Relaxed point defects in Al3STe2 (Cm)

Each is one defect in a periodic cell, named by the atoms that it adds and removes. Nearby atoms may have rearranged, and its site needn't be the most stable one. Unless it was free, the lattice is the bulk crystal's, which may come from another functional.

One Al vacancy (Al23S8Te16, charge -1), relaxed in r2SCAN+rVV10:
47
Lattice="0 11.7285 0 -5.6984 5.8642 8.5445 7.834 5.8642 8.4528" pbc="T T T"
Te -0.068 3.988 2.444
Te -0.068 7.78 2.503
S -0.007 11.827 2.474
Te 4.482 7.57 5.855
S 4.519 11.534 5.87
Te 1.014 9.706 5.95
Te -2.296 7.762 6.05
S -2.294 11.726 6.147
Te -2.253 15.591 6.093
S 1.105 5.773 6.18
Te 1.39 13.588 6.689
Te 4.376 15.267 6.728
Al 3.522 9.854 6.933
Al -3.309 9.932 7.237
Al -3.628 5.823 7.323
Al 3.124 5.824 7.331
Al 0.088 7.57 7.254
Al -0.286 11.635 7.308
Al -3.349 13.465 7.271
Al 0.069 15.805 7.38
Al 3.233 13.875 9.011
Al 3.377 9.986 9.484
Al 6.509 11.788 9.46
Al 6.792 7.672 9.728
Al 0.036 7.682 9.836
Al -3.362 9.988 9.813
Al -0.336 11.743 9.848
Al -3.379 13.515 9.847
Al -0.01 15.937 9.932
Al 6.845 15.885 9.858
Al -3.665 17.633 9.901
Al 3.07 17.754 9.885
S 4.278 12.045 10.111
Te 1.151 13.741 10.854
Te 4.382 15.663 10.873
Te 4.462 8.007 10.991
Te 1.129 9.836 10.984
S -2.367 11.742 10.962
S 1.042 17.695 11.028
Te -2.326 7.891 11.106
Te -2.374 15.643 11.123
Te 2.221 15.513 14.394
Te 2.167 19.556 14.441
S 2.161 11.644 14.675
Al 0.777 17.488 15.466
Al 1.119 13.452 15.693
Al 1.223 21.622 15.862

One Al vacancy (Al23S8Te16, charge -3), loosely relaxed in r2SCAN+rVV10:
47
Lattice="0 11.7285 0 -5.6984 5.8642 8.5445 7.834 5.8642 8.4528" pbc="T T T"
Te 0.02 3.906 2.497
Te 0.004 7.829 2.486
S 0.008 11.736 2.452
S -2.528 11.741 5.87
Te 4.479 7.801 5.985
Te 4.474 15.638 5.978
S 1.093 5.855 6.066
Te -2.304 7.837 6.129
Te 1.044 9.802 6.066
S 4.451 11.735 6.079
Te -2.29 15.617 6.116
Te 1.005 13.599 6.177
Al 3.385 9.956 7.15
Al 3.103 5.857 7.187
Al 0.154 7.654 7.194
Al 6.477 11.718 7.188
Al 3.386 13.504 7.177
Al 0.151 15.805 7.219
Al -3.64 5.858 7.297
Al -3.168 10.143 7.257
Al -3.17 13.331 7.266
Al -0.609 11.741 9.166
Al 3.407 9.973 9.717
Al 3.406 13.5 9.739
Al 0.105 7.634 9.758
Al 6.809 7.621 9.779
Al -3.266 10.093 9.838
Al 6.465 11.724 9.75
Al -3.266 13.387 9.847
Al 0.097 15.848 9.781
Al 6.803 15.853 9.783
Al 3.09 17.591 9.774
Al -3.666 17.591 9.855
Te 1.018 9.858 10.833
S 4.433 11.729 10.863
Te 1.007 13.623 10.856
S 1.091 17.61 10.938
Te -2.29 7.847 10.98
Te 4.43 7.837 10.983
Te -2.288 15.625 11.006
Te 4.437 15.634 11
S -2.393 11.738 11.129
S 2.158 11.729 14.644
Te 2.165 15.607 14.584
Te 2.154 19.576 14.615
Al 1.123 13.482 15.758
Al 1.114 21.713 15.764

One Al vacancy (Al23S8Te16, charge -2, atomic moments summing to 0.5 μB), loosely relaxed in r2SCAN+rVV10:
47
Lattice="0 11.7285 0 -5.6984 5.8642 8.5445 7.834 5.8642 8.4528" pbc="T T T"
S 0.034 11.746 2.408
Te 0.057 3.918 2.524
Te 0.02 7.82 2.526
Te -2.341 7.799 6.028
Te 4.444 7.758 5.973
Te 1.041 9.741 6.035
Te -2.297 15.623 6.04
Te 4.403 15.616 5.989
S 1.062 5.79 6.089
S -2.406 11.738 6.111
S 4.404 11.74 6.109
Te 0.886 13.444 6.54
Al 3.375 9.918 7.142
Al 3.068 5.842 7.218
Al 0.094 7.625 7.16
Al -3.324 10.029 7.176
Al 6.451 11.72 7.176
Al -3.34 13.432 7.193
Al -3.641 5.841 7.262
Al 3.395 13.497 7.262
Al 0.066 15.807 7.293
Al -0.197 11.868 9.248
Al 0.082 7.647 9.73
Al -3.306 9.994 9.736
Al 3.478 9.966 9.709
Al 6.838 7.647 9.762
Al 6.501 11.727 9.751
Al -3.331 13.52 9.759
Al 3.487 13.534 9.816
Al 6.822 15.84 9.784
Al 0.069 15.9 9.847
Al -3.627 17.596 9.831
Al 3.102 17.606 9.802
S -2.21 11.763 10.722
Te 1.061 9.884 10.797
S 4.478 11.718 10.883
Te 1.066 13.684 10.933
Te 4.472 7.844 10.995
Te -2.282 7.855 11.003
S 1.091 17.666 10.956
Te -2.303 15.641 11.071
Te 4.482 15.679 11.06
Te 2.077 15.613 14.487
Te 2.068 19.57 14.496
S 2.126 11.711 14.653
Al 1.098 13.485 15.736
Al 1.077 21.682 15.751

One Te vacancy (Al24S8Te15, charge +2), relaxed in r2SCAN+rVV10:
47
Lattice="0 11.7285 0 -5.6984 5.8642 8.5445 7.834 5.8642 8.4528" pbc="T T T"
Te 0.022 7.671 2.539
S 0.016 11.693 2.459
Te -2.316 7.783 5.965
Te 4.405 7.81 5.954
Te 1.043 9.75 6.01
S 4.385 11.74 6.001
Te 1.059 13.698 6.046
Te -2.299 15.632 6.017
Te 4.456 15.639 6.022
S 1.058 5.861 6.137
S -2.286 11.764 6.054
Al 6.425 11.758 7.032
Al -3.235 9.967 7.105
Al -3.663 5.854 7.221
Al 3.089 5.863 7.237
Al 0.031 7.618 7.246
Al 3.427 9.976 7.164
Al -0.284 11.717 7.227
Al -3.325 13.49 7.205
Al 3.451 13.49 7.215
Al 0.05 15.837 7.264
Al 6.141 12.162 9.539
Al 6.577 7.154 9.588
Al -2.709 9.983 9.606
Al 3.448 9.974 9.742
Al 0.05 7.642 9.83
Al -0.228 11.757 9.827
Al -3.308 13.478 9.775
Al 3.401 13.517 9.822
Al 6.846 15.748 9.806
Al 0.03 15.857 9.831
Al -3.669 17.598 9.793
Al 3.087 17.603 9.814
S 4.425 11.725 10.945
Te 4.519 7.868 11.022
Te 1.113 9.782 11.033
S -2.283 11.742 10.964
Te -2.352 15.639 11.041
Te 4.463 15.646 11.037
S 1.063 17.613 10.953
Te -2.375 7.854 11.082
Te 1.068 13.71 11.063
Te 2.128 19.558 14.46
S 2.138 11.688 14.56
Te 2.145 15.617 14.582
Al 1.091 13.429 15.616
Al 1.133 21.686 15.74

One Te vacancy (Al24S8Te15, charge -2), relaxed in r2SCAN+rVV10:
47
Lattice="0 11.7285 0 -5.6984 5.8642 8.5445 7.834 5.8642 8.4528" pbc="T T T"
Al -0.607 3.118 1.193
Al -0.918 9.874 1.394
Te -0.034 7.526 2.446
S 0.047 11.571 2.49
Te -2.355 7.777 6.021
Te 1.052 9.734 5.959
S 4.376 11.736 5.985
Te 1.021 13.694 5.97
Te -2.312 15.663 6.027
Te 4.464 15.66 6.02
Te 4.512 7.83 6.056
S -2.339 11.713 6.084
S 1.095 5.86 6.159
Al 6.46 11.836 7.057
Al 0.024 7.629 7.233
Al -3.386 9.952 7.236
Al 3.429 9.979 7.192
Al -0.31 11.691 7.183
Al -3.349 13.483 7.194
Al 3.416 13.484 7.16
Al 3.139 5.891 7.276
Al 0.053 15.828 7.255
Al -3.655 5.861 7.37
Al 6.386 11.454 9.588
Al -0.401 11.601 9.749
Al 3.41 13.466 9.72
Al 0.034 7.58 9.801
Al -3.675 9.665 9.806
Al 3.466 9.91 9.765
Al -3.382 13.352 9.768
Al 0.074 15.783 9.82
Al 3.251 17.656 9.837
Al -3.722 17.471 9.931
S -2.459 11.518 10.81
S 4.415 11.728 10.81
Te 4.718 7.903 10.91
S 1.139 17.574 10.875
Te -2.302 7.713 11.05
Te 1.067 9.737 10.967
Te 1.027 13.584 10.954
Te -2.297 15.47 11.013
Te 4.477 15.576 10.962
Te 2.143 15.763 14.291
Te 2.143 19.67 14.386
S 2.093 11.858 14.823
Al 1.145 21.708 15.821
Al 1.209 13.783 15.87

One Te vacancy (Al24S8Te15, charge +1, atomic moments summing to 0.2 μB), relaxed in r2SCAN+rVV10:
47
Lattice="0 11.7285 0 -5.6984 5.8642 8.5445 7.834 5.8642 8.4528" pbc="T T T"
S 0.003 11.77 2.399
Te 0.011 7.693 2.502
Te -2.326 7.803 6.002
Te 4.413 7.809 5.968
Te 1.039 9.749 5.989
Te 1.047 13.69 6.022
Te -2.303 15.64 6.003
Te 4.442 15.636 5.999
S 1.056 5.861 6.146
S 4.41 11.729 6.06
S -2.314 11.757 6.093
Al -3.351 9.976 7.111
Al 6.472 11.69 7.08
Al -3.66 5.852 7.239
Al 3.097 5.859 7.241
Al 0.035 7.627 7.25
Al 3.413 9.961 7.186
Al -0.287 11.709 7.225
Al -3.328 13.51 7.227
Al 3.433 13.495 7.217
Al 0.047 15.827 7.259
Al 6.757 7.544 9.65
Al 6.415 11.769 9.639
Al -3.058 9.977 9.655
Al 0.051 7.644 9.829
Al 3.441 9.951 9.76
Al -0.259 11.708 9.808
Al -3.32 13.501 9.796
Al 3.458 13.498 9.791
Al 0.049 15.828 9.827
Al 6.826 15.814 9.778
Al -3.665 17.601 9.804
Al 3.109 17.603 9.814
S -2.319 11.719 10.925
S 4.485 11.704 10.878
S 1.066 17.599 10.934
Te 4.521 7.857 11.014
Te 1.101 9.771 11.046
Te 1.081 13.666 11.023
Te 4.473 15.644 11.022
Te -2.379 7.869 11.056
Te -2.329 15.647 11.051
Te 2.119 15.623 14.396
Te 2.117 19.55 14.501
S 2.132 11.711 14.597
Al 1.118 13.503 15.635
Al 1.114 21.695 15.746

One Te vacancy (Al24S8Te15, charge -1, atomic moments summing to 0.3 μB), relaxed in r2SCAN+rVV10:
47
Lattice="0 11.7285 0 -5.6984 5.8642 8.5445 7.834 5.8642 8.4528" pbc="T T T"
Al -0.667 2.607 1.27
S 0.01 11.896 2.313
Te -0.031 7.622 2.421
Te 1.044 9.748 5.935
Te -2.337 7.795 6.01
Te 4.476 7.822 6.031
Te 1.043 13.681 6.017
Te -2.299 15.641 5.978
Te 4.455 15.646 5.992
S -2.341 11.718 6.133
S 4.433 11.728 6.102
S 1.076 5.858 6.156
Al 6.526 11.664 7.135
Al 0.037 7.643 7.226
Al -3.427 9.939 7.185
Al 3.399 9.959 7.203
Al -0.296 11.68 7.216
Al -3.325 13.512 7.231
Al 3.436 13.504 7.21
Al -3.635 5.841 7.291
Al 3.126 5.867 7.252
Al 0.039 15.824 7.256
Al 6.551 11.29 9.699
Al 0.04 7.635 9.798
Al -3.683 9.746 9.757
Al 3.413 9.932 9.774
Al -0.381 11.611 9.781
Al -3.36 13.434 9.796
Al 3.471 13.482 9.767
Al 0.047 15.802 9.825
Al 6.858 15.892 9.801
Al 3.196 17.641 9.814
Al -3.664 17.546 9.852
S -2.476 11.557 10.804
S 4.495 11.689 10.796
Te 4.636 7.899 10.925
S 1.103 17.596 10.872
Te -2.331 7.794 11.02
Te 1.064 9.752 11.04
Te 1.046 13.602 10.954
Te 4.486 15.633 11.006
Te -2.323 15.561 11.062
Te 2.132 15.682 14.237
Te 2.112 19.583 14.517
S 2.12 11.803 14.725
Al 1.199 13.694 15.769
Al 1.12 21.724 15.785

One S vacancy (Al24S7Te16, charge -2), loosely relaxed in r2SCAN+rVV10:
47
Lattice="0 11.7285 0 -5.6984 5.8642 8.5445 7.834 5.8642 8.4528" pbc="T T T"
Al -0.693 10.605 1.4
Te -0.036 3.764 2.45
Te 0.001 7.878 2.489
Te -2.31 7.837 5.907
Te 4.436 7.831 5.989
Te 1.065 9.786 5.982
Te 1.103 13.661 5.989
Te -2.297 15.606 5.952
Te 4.517 15.661 6.045
S 1.074 5.868 6.095
S -2.324 11.74 6.127
S 4.465 11.754 6.104
Al -3.574 5.876 7.243
Al 3.107 5.866 7.235
Al 0.017 7.628 7.186
Al -3.33 9.943 7.206
Al 3.437 9.987 7.199
Al -0.285 11.735 7.229
Al 6.509 11.74 7.22
Al 3.472 13.521 7.241
Al 0.056 15.816 7.184
Al -3.332 13.51 7.259
Al 6.682 7.305 9.744
Al 0.062 15.781 9.75
Al -0.059 7.584 9.756
Al -3.379 9.86 9.787
Al 3.378 10.002 9.762
Al -0.324 11.72 9.794
Al 6.526 11.709 9.788
Al -3.373 13.453 9.828
Al 3.504 13.541 9.808
Al -3.856 17.327 9.773
Al 3.097 17.567 9.802
S -2.368 11.647 10.887
S 4.465 11.72 10.875
S 1.023 17.574 10.857
Te -2.424 7.683 10.973
Te 4.353 7.875 10.956
Te 0.994 9.746 10.967
Te 1.102 13.661 10.984
Te -2.239 15.542 10.993
Te 4.542 15.674 10.961
Te 2.13 15.69 14.442
S 2.185 11.803 14.585
Te 2.103 19.618 14.585
Al 1.15 13.544 15.76
Al 1.213 21.856 15.892

One interstitial Al atom (Al25S8Te16, charge +1), loosely relaxed in r2SCAN+rVV10:
49
Lattice="0 11.7285 0 -5.6984 5.8642 8.5445 7.834 5.8642 8.4528" pbc="T T T"
S 0.042 11.733 2.438
Te 0.014 3.89 2.587
Te 0.007 7.837 2.563
Te 4.471 15.665 5.948
Te -2.332 7.828 6.047
Te 4.45 7.768 5.954
Te -2.324 15.632 6.023
S 1.06 5.866 6.108
Te 1.065 9.762 6.065
S -2.425 11.739 6.13
S 4.481 11.72 6.112
Te 1.058 13.685 6.092
Al 3.092 5.85 7.226
Al 3.522 9.915 7.209
Al -0.431 11.711 7.204
Al 6.527 11.714 7.21
Al 3.535 13.533 7.201
Al -3.647 5.859 7.287
Al 0.032 7.597 7.257
Al -3.377 9.947 7.281
Al -3.368 13.53 7.286
Al 0.025 15.873 7.255
Al 1.874 11.758 8.534
Al 0.045 7.598 9.82
Al 6.835 7.622 9.789
Al 3.538 9.916 9.817
Al 6.546 11.717 9.786
Al 3.563 13.543 9.815
Al 6.843 15.846 9.786
Al 0.036 15.875 9.819
Al 3.108 17.587 9.805
Al -3.357 9.943 9.859
Al -0.426 11.717 9.87
Al -3.347 13.528 9.86
Al -3.63 17.585 9.858
S 4.503 11.725 10.9
Te 1.093 9.774 10.986
S -2.389 11.733 11.004
Te 1.099 13.693 10.951
S 1.087 17.595 10.951
Te -2.298 7.825 11.082
Te 4.482 7.779 11.065
Te -2.292 15.636 11.107
Te 4.496 15.675 11.062
Te 2.112 15.61 14.488
Te 2.106 19.56 14.512
S 2.15 11.734 14.641
Al 1.115 13.483 15.755
Al 1.13 21.709 15.755

One interstitial Al atom (Al25S8Te16, charge +3), loosely relaxed in r2SCAN+rVV10:
49
Lattice="0 11.7285 0 -5.6984 5.8642 8.5445 7.834 5.8642 8.4528" pbc="T T T"
Te 0.035 7.815 2.531
S -0.011 11.722 2.485
Te 0.013 3.929 2.603
Te 1.072 9.735 5.902
Te 1.068 13.673 5.942
Te -2.342 15.638 5.94
S 1.057 5.882 6.049
Te 4.45 15.632 5.951
Te -2.327 7.816 6.087
S -2.353 11.704 6.051
S 4.436 11.721 6.063
Te 4.449 7.776 6.29
Al -0.291 11.702 7.069
Al -3.382 13.489 7.093
Al 0.032 15.827 7.103
Al -3.646 5.815 7.239
Al 0.073 7.635 7.229
Al -3.323 9.992 7.249
Al 3.326 10.095 7.234
Al 6.476 11.733 7.184
Al 3.423 13.497 7.154
Al 2.986 5.673 7.268
Al -0.204 11.639 9.618
Al -3.447 13.52 9.64
Al 3.672 13.496 9.744
Al 0.117 15.91 9.665
Al 0.083 7.644 9.804
Al 6.828 7.642 9.836
Al 3.425 9.983 9.807
Al 6.516 11.714 9.764
Al 6.825 15.826 9.778
Al 3.093 17.543 9.83
Al -3.78 17.74 9.826
Al -3.389 9.892 9.86
S 4.489 11.721 10.919
S -2.226 11.87 10.864
Te 1.053 13.693 10.893
Te -2.26 15.608 10.919
S 1.054 17.581 10.931
Te 4.434 7.814 10.969
Te 1.066 9.806 11.042
Te -2.289 7.817 11.08
Te 4.482 15.627 11.069
Al -1.246 13.539 12.221
Te 2.061 19.545 14.432
Te 2.131 15.633 14.496
S 2.137 11.719 14.618
Al 1.122 21.677 15.74
Al 1.315 13.495 15.811

One interstitial Al atom (Al25S8Te16, charge -1), loosely relaxed in r2SCAN+rVV10:
49
Lattice="0 11.7285 0 -5.6984 5.8642 8.5445 7.834 5.8642 8.4528" pbc="T T T"
S 0.065 11.692 2.303
Te 0.054 3.892 2.446
Te 0.022 7.777 2.477
Te -2.429 7.828 5.828
Te 1.043 9.816 5.927
Te 1.082 13.729 5.947
Te 4.423 7.745 5.955
S 4.439 11.692 6.026
Te -2.255 15.638 6.024
Te 4.499 15.578 6.027
S -2.286 11.713 6.082
S 1.082 5.978 6.208
Al -0.142 7.713 7.133
Al 6.492 11.69 7.105
Al -3.618 5.877 7.204
Al -3.349 9.945 7.168
Al 3.418 9.916 7.168
Al -0.248 11.769 7.175
Al 3.449 13.443 7.167
Al -3.32 13.467 7.184
Al 0.13 15.88 7.23
Al 2.492 7.075 7.766
Al 4.892 17.331 8.095
Al 0.21 7.673 9.646
Al 6.873 15.828 9.606
Al 6.8 7.551 9.668
Al 3.439 9.851 9.716
Al -0.255 11.724 9.739
Al 6.522 11.693 9.684
Al 3.435 13.402 9.725
Al -3.299 9.906 9.755
Al -3.348 13.454 9.756
Al 0.077 15.798 9.782
Al -3.579 17.624 9.772
Al 3.109 17.699 9.983
S -2.291 11.701 10.838
S 4.487 11.662 10.804
Te 4.499 15.562 10.886
S 1.016 17.591 10.915
Te -2.235 7.818 11.003
Te 1.097 9.79 10.976
Te 1.092 13.655 10.997
Te -2.299 15.595 10.97
Te 4.57 7.867 11.106
Te 2.203 19.417 14.328
Te 2.115 15.606 14.402
S 2.182 11.682 14.565
Al 1.255 21.544 15.608
Al 1.138 13.429 15.7

One interstitial Al atom (Al25S8Te16, charge -3), loosely relaxed in r2SCAN+rVV10:
49
Lattice="0 11.7285 0 -5.6984 5.8642 8.5445 7.834 5.8642 8.4528" pbc="T T T"
S 0.006 11.635 2.269
Te 0.137 3.788 2.494
Te 0.124 7.738 2.466
Te 4.421 15.706 5.837
Te 1.034 13.673 5.877
Te -2.329 7.777 5.982
Te 4.452 7.864 6.012
Te 1.095 9.734 5.979
Te -2.302 15.58 5.966
S 1.07 5.854 6.084
S -2.393 11.67 6.05
S 4.436 11.723 6.339
Al -3.69 5.798 7.15
Al -0.295 11.691 7.131
Al 3.146 5.902 7.16
Al 0.049 7.626 7.189
Al -3.394 9.919 7.194
Al -3.352 13.434 7.185
Al 3.375 13.65 7.232
Al 0.076 15.786 7.158
Al 5.489 10.023 7.732
Al 5.975 13.027 7.795
Al 2.526 11.097 7.883
Al 6.815 7.616 9.592
Al -0.021 11.664 9.646
Al 6.826 15.667 9.598
Al 0.101 7.568 9.748
Al -3.248 13.403 9.746
Al 3.523 13.368 9.722
Al 0.12 15.73 9.729
Al -3.689 17.504 9.712
Al 3.162 17.49 9.725
Al -3.231 9.917 9.756
Al 3.713 9.898 9.767
Al 6.472 11.516 9.768
S -2.162 11.663 10.803
S 1.112 17.508 10.825
Te -2.281 7.709 10.939
Te -2.263 15.584 10.922
Te 4.524 7.679 10.984
Te 1.131 9.651 10.977
S 4.514 11.697 11.028
Te 1.12 13.644 11.013
Te 4.528 15.574 10.953
S 2.189 11.612 14.406
Te 2.129 19.438 14.417
Te 2.06 15.567 14.521
Al 1.147 13.313 15.582
Al 1.115 21.618 15.596

One interstitial Al atom (Al25S8Te16, charge +2, atomic moments summing to 0.4 μB), relaxed in r2SCAN+rVV10:
49
Lattice="0 11.7285 0 -5.6984 5.8642 8.5445 7.834 5.8642 8.4528" pbc="T T T"
Te 0.028 7.813 2.503
S 0.013 11.727 2.472
Te 0.032 3.93 2.587
Te 1.085 9.733 5.915
Te 4.448 15.64 5.948
Te -2.305 7.81 6.001
S 4.442 11.708 6.047
Te 1.068 13.675 5.962
Te -2.347 15.635 5.963
S 1.063 5.876 6.067
S -2.351 11.699 6.068
Te 4.454 7.785 6.401
Al -0.289 11.694 7.095
Al -3.378 13.48 7.124
Al 3.45 13.49 7.15
Al 0.028 15.829 7.135
Al -3.664 5.865 7.205
Al 0.06 7.633 7.223
Al -3.335 9.943 7.213
Al 6.476 11.713 7.18
Al 2.992 5.678 7.293
Al 3.334 10.101 7.259
Al -0.221 11.652 9.648
Al -3.414 13.516 9.67
Al 3.632 13.504 9.724
Al 0.085 15.892 9.7
Al 0.072 7.637 9.802
Al 6.853 7.645 9.845
Al -3.384 9.858 9.801
Al 3.421 10.001 9.821
Al 6.51 11.705 9.758
Al 6.841 15.844 9.768
Al 3.087 17.538 9.846
Al -3.768 17.784 9.765
S -2.252 11.816 10.849
S 4.49 11.74 10.913
Te 1.104 13.687 10.873
Te -2.318 15.66 10.907
S 1.044 17.581 10.936
Te 4.433 7.819 10.96
Te 1.06 9.794 11.04
Te 4.502 15.624 11.047
Te -2.286 7.823 11.073
Al -1.268 13.541 12.261
Te 2.06 19.542 14.45
Te 2.116 15.614 14.472
S 2.118 11.731 14.584
Al 1.123 21.695 15.731
Al 1.335 13.491 15.838

One interstitial Al atom (Al25S8Te16, charge -2, atomic moments summing to 0.3 μB), loosely relaxed in r2SCAN+rVV10:
49
Lattice="0 11.7285 0 -5.6984 5.8642 8.5445 7.834 5.8642 8.4528" pbc="T T T"
S 0.026 11.585 2.279
Te 0.105 3.772 2.484
Te 0.105 7.695 2.467
Te 4.423 15.74 5.812
Te 1.036 13.697 5.865
Te -2.322 7.794 5.974
Te 4.489 7.865 6
Te 1.1 9.755 5.962
Te -2.3 15.591 5.955
S 1.075 5.881 6.079
S -2.364 11.677 6.092
S 4.433 11.727 6.271
Al -0.273 11.712 7.138
Al -3.653 5.807 7.165
Al 3.144 5.923 7.161
Al 0.051 7.644 7.192
Al -3.392 9.916 7.211
Al -3.354 13.457 7.19
Al 3.388 13.674 7.192
Al 0.076 15.81 7.153
Al 5.422 10.033 7.682
Al 5.964 12.97 7.744
Al 2.599 11.094 7.809
Al 6.842 7.543 9.644
Al 6.817 15.634 9.624
Al -0.077 11.669 9.687
Al 3.504 13.351 9.693
Al 0.119 15.736 9.727
Al -3.65 17.497 9.732
Al 3.162 17.499 9.725
Al 0.102 7.573 9.753
Al -3.249 9.894 9.771
Al 3.683 9.917 9.786
Al 6.438 11.503 9.761
Al -3.262 13.415 9.753
S -2.185 11.661 10.809
S 1.114 17.514 10.826
Te -2.249 15.573 10.949
Te 4.505 15.56 10.944
Te -2.268 7.711 10.97
Te 4.523 7.688 10.988
Te 1.15 9.666 10.974
S 4.495 11.705 11.026
Te 1.125 13.642 11.002
Te 2.124 19.442 14.402
S 2.187 11.607 14.473
Te 2.062 15.552 14.526
Al 1.167 13.328 15.615
Al 1.105 21.596 15.6

One interstitial Te atom (Al24S8Te17, charge +2), loosely relaxed in r2SCAN+rVV10:
49
Lattice="0 11.7285 0 -5.6984 5.8642 8.5445 7.834 5.8642 8.4528" pbc="T T T"
Te 0.023 7.816 2.423
S 0.027 11.684 2.406
Te 0.108 3.784 2.683
S 4.335 11.961 5.45
Te 4.52 7.619 5.687
Te 1.013 9.748 5.943
S 1.057 5.861 6.048
Te -2.315 7.833 6.046
Te 1.057 13.678 6.013
Te -2.306 15.63 6.008
Te 4.421 15.629 5.994
S -2.3 11.73 6.069
Al 3.554 9.967 6.225
Al 3.455 13.434 7.137
Al -3.671 5.851 7.23
Al 3.076 5.893 7.171
Al 0.065 7.587 7.211
Al -3.339 10.003 7.203
Al -0.283 11.736 7.201
Al -3.269 13.473 7.229
Al 0.064 15.842 7.206
Te 5.242 10.239 8.399
Al 6.846 7.6 9.742
Al 6.814 15.851 9.705
Al 3.094 17.627 9.75
Al 0.064 7.584 9.761
Al -3.351 9.996 9.771
Al -0.285 11.735 9.755
Al 3.469 13.428 9.762
Al -3.276 13.455 9.785
Al 0.063 15.836 9.769
Al -3.67 17.58 9.789
Al 3.56 9.973 10.502
Al 6.392 11.609 10.453
Te -2.312 7.847 10.928
S -2.29 11.707 10.911
Te 1.09 13.679 10.92
Te 4.448 15.626 10.883
S 1.082 17.583 10.906
Te 1.044 9.754 10.982
Te -2.305 15.622 10.993
Te 4.539 19.398 11.18
S 4.335 11.916 11.401
Te 2.248 15.498 14.217
Te 2.157 19.567 14.511
S 2.142 11.707 14.557
Al 0.707 17.484 14.884
Al 1.126 13.494 15.681
Al 1.098 21.733 15.701

One interstitial Te atom (Al24S8Te17, charge -2), loosely relaxed in r2SCAN+rVV10:
49
Lattice="0 11.7285 0 -5.6984 5.8642 8.5445 7.834 5.8642 8.4528" pbc="T T T"
Al -0.972 1.582 1.901
Te 0.031 7.666 2.391
Te 0.11 3.898 2.576
S 0.185 11.461 2.601
Te 4.36 7.873 5.725
Te 0.955 9.789 5.841
Te 1.106 13.635 5.902
S 1.12 5.85 6.005
Te -2.292 7.802 5.958
S -2.371 11.701 6.045
S 4.47 11.709 6.02
Te -2.205 15.583 5.969
Te 4.483 15.653 5.968
Al 3.332 9.923 7.015
Al -3.695 5.815 7.092
Al 3.172 5.958 7.102
Al 0.079 7.614 7.095
Al -3.415 9.925 7.136
Al -0.323 11.712 7.114
Al -3.374 13.488 7.132
Al 3.475 13.479 7.1
Al 0.148 15.798 7.114
Al 6 8.93 7.702
S 6.926 6.98 8.241
Al 3.694 9.805 9.505
Al 6.532 11.456 9.498
Al 0.103 7.585 9.644
Al 3.498 13.425 9.636
Al 6.983 15.747 9.64
Al -3.31 9.881 9.711
Al -0.239 11.649 9.666
Al -3.332 13.433 9.7
Al 0.137 15.78 9.658
Al -3.683 17.491 9.682
Al 3.182 17.598 9.681
S 4.535 11.627 10.649
Te 1.138 9.708 10.807
S -2.274 11.661 10.781
Te 4.547 15.59 10.808
S 1.121 17.55 10.771
Te -2.271 7.722 10.876
Te 1.128 13.623 10.859
Te -2.224 15.571 10.871
Te 4.369 7.776 11.151
Te 2.269 11.622 13.803
Te 2.108 15.631 14.319
Te 2.121 19.583 14.354
Al 0.901 17.607 15.551
Al 1.241 21.81 15.599

One interstitial Te atom (Al24S8Te17, charge -4), loosely relaxed in r2SCAN+rVV10:
49
Lattice="0 11.7285 0 -5.6984 5.8642 8.5445 7.834 5.8642 8.4528" pbc="T T T"
Te 0.056 3.841 2.406
Te -0.055 7.862 2.405
S -0.012 11.699 2.558
Te 0.548 13.806 5.568
S 4.642 11.573 5.835
Te 4.409 15.649 5.891
Te -2.281 7.804 6.044
Te 4.26 7.722 6.145
S -2.345 11.734 6.123
Te -2.487 15.765 6.119
S 0.998 5.843 6.222
Te 1.072 9.882 6.197
Al -3.281 9.965 7.208
Al 6.557 11.594 7.188
Al 4.311 13.385 7.189
Al -3.351 13.493 7.186
Al -0.031 15.709 7.228
Al 3.012 5.708 7.341
Al -3.843 5.985 7.287
Al 0.073 7.68 7.284
Al 6.663 7.758 7.327
Al 3.659 10.006 7.289
Al -0.218 11.995 7.302
Te 2.287 13.114 8.657
Al 5.796 10.079 9.165
Al 5.689 13.026 9.352
Al 3.055 10.798 9.615
Al -3.416 13.499 9.737
Al 0.106 7.633 9.828
Al -3.346 9.916 9.752
Al 0.014 15.673 9.842
Al 6.734 15.935 9.799
Al -3.806 17.692 9.836
Al 6.749 7.516 9.852
Al -0.479 11.961 9.905
Al 3.145 17.42 9.876
S 4.845 11.459 10.832
Te 4.337 7.814 10.883
S -2.562 11.721 10.938
Te -2.465 15.703 10.915
S 1.038 17.526 10.881
Te -2.274 7.824 11.023
Te 0.976 9.915 10.977
Te 4.478 15.491 11.018
Te 0.536 13.76 11.521
Te 2.233 15.534 14.442
Te 2.102 19.571 14.482
S 1.995 11.815 14.637
Al 1.051 21.729 15.753

One interstitial Te atom (Al24S8Te17, charge +1, atomic moments summing to 0.4 μB), loosely relaxed in r2SCAN+rVV10:
49
Lattice="0 11.7285 0 -5.6984 5.8642 8.5445 7.834 5.8642 8.4528" pbc="T T T"
S -0.002 11.703 2.35
Te 0.002 7.809 2.438
Te 0.097 3.794 2.701
S 4.404 11.977 5.396
Te 4.521 7.637 5.69
Te 1.062 9.75 5.953
Te 1.084 13.657 6.04
Te -2.277 15.637 6.013
Te 4.423 15.623 6.033
S 1.081 5.867 6.078
Te -2.271 7.835 6.063
S -2.278 11.723 6.092
Al 3.617 10.017 6.269
Al 3.508 13.382 7.133
Al -3.657 5.86 7.217
Al 3.108 5.909 7.191
Al 0.104 7.607 7.242
Al -3.362 9.991 7.182
Al -0.259 11.708 7.221
Al -3.288 13.481 7.199
Al 0.089 15.834 7.209
Te 5.216 10.363 8.401
Al 6.797 7.656 9.729
Al 6.816 15.83 9.68
Al 0.06 7.604 9.796
Al -3.395 9.993 9.754
Al -0.291 11.677 9.775
Al 3.471 13.361 9.764
Al -3.32 13.45 9.756
Al 0.061 15.823 9.763
Al -3.684 17.582 9.769
Al 3.111 17.627 9.765
Al 3.473 9.941 10.457
Al 6.324 11.603 10.495
Te -2.346 7.848 10.913
S -2.325 11.708 10.883
Te 1.071 13.654 10.898
Te 4.455 15.593 10.85
S 1.079 17.568 10.896
Te -2.324 15.609 10.957
Te 0.956 9.736 11.117
Te 4.532 19.378 11.208
S 4.267 11.869 11.458
Te 2.271 15.487 14.153
Te 2.209 19.616 14.393
S 2.142 11.735 14.582
Al 0.778 17.513 14.915
Al 1.119 13.557 15.669
Al 1.134 21.708 15.677
